Relaxed crystal structures

Ni5Te4 (I4/m), relaxed in r2SCAN:
{"group": "I4/m", "cell": {"a": 9.257, "c": 3.822}, "sites": [["Ni", "2a", 0, 0, 0], ["Ni", "8h", 0.3237, 0.406, 0], ["Te", "8h", 0.0813, 0.2657, 0]]}

NiSiTe (Pbca), relaxed in r2SCAN:
{"group": "Pbca", "cell": {"a": 5.938, "b": 6.027, "c": 11.926}, "sites": [["Ni", "8c", 0.019, 0.1906, 0.1175], ["Si", "8c", 0.1383, 0.6531, 0.5569], ["Te", "8c", 0.1174, 0.0788, 0.326]]}

NiAsTe (P213), relaxed in r2SCAN:
{"group": "P2_13", "cell": {"a": 6.085}, "sites": [["Ni", "4a", 0.987, 0.987, 0.987], ["As", "4a", 0.3749, 0.3749, 0.3749], ["Te", "4a", 0.6278, 0.6278, 0.6278]]}

NiGeTe (Pbca), relaxed in r2SCAN:
{"group": "Pbca", "cell": {"a": 6.076, "b": 6.155, "c": 12.03}, "sites": [["Ni", "8c", 0.0098, 0.176, 0.122], ["Ge", "8c", 0.1465, 0.6711, 0.5604], ["Te", "8c", 0.122, 0.0575, 0.3235]]}

TaNi2Te2 (P-3m1), relaxed in r2SCAN:
{"group": "P-3m1", "cell": {"a": 4.085, "c": 7.47}, "sites": [["Ta", "1a", 0, 0, 0], ["Te", "2d", "1/3", "2/3", 0.2656], ["Ni", "2d", "1/3", "2/3", 0.8746]]}

Ni2WTe2 (Pnma), relaxed in r2SCAN:
{"group": "Pnma", "cell": {"a": 6.46, "b": 3.506, "c": 17.873}, "sites": [["Ni", "4c", 0.0988, 0.25, 0.1871], ["Ni", "4c", 0.2107, 0.25, 0.3134], ["W", "4c", 0.0956, 0.25, 0.7256], ["Te", "4c", 0.0946, 0.25, 0.8861], ["Te", "4c", 0.4042, 0.25, 0.1039]]}

Ni2HfTe2 (Pnma), relaxed in r2SCAN:
{"group": "Pnma", "cell": {"a": 6.479, "b": 3.683, "c": 18.056}, "sites": [["Ni", "4c", 0.0937, 0.25, 0.1848], ["Ni", "4c", 0.2106, 0.25, 0.3157], ["Hf", "4c", 0.098, 0.25, 0.7232], ["Te", "4c", 0.0968, 0.25, 0.8882], ["Te", "4c", 0.4017, 0.25, 0.0968]]}

Ni4Ge5Te3 (P-1), relaxed in r2SCAN:
{"group": "P-1", "cell": {"a": 6.092, "b": 6.133, "c": 11.589, "alpha": 91.15, "beta": 90.04, "gamma": 89.75}, "sites": [["Ni", "2i", 0.0082, 0.1473, 0.1136], ["Ni", "2i", 0.4986, 0.8443, 0.6278], ["Ni", "2i", 1.0029, 0.6571, 0.3872], ["Ni", "2i", 0.4976, 0.3497, 0.874], ["Ge", "2i", 0.141, 0.7171, 0.5735], ["Ge", "2i", 0.353, 0.3092, 0.0637], ["Ge", "2i", 0.8378, 0.1957, 0.9232], ["Ge", "2i", 0.6667, 0.8304, 0.4462], ["Ge", "2i", 0.1321, 0.0292, 0.3224], ["Te", "2i", 0.3748, 0.9653, 0.8242], ["Te", "2i", 0.8857, 0.5256, 0.1786], ["Te", "2i", 0.6125, 0.4527, 0.6674]]}
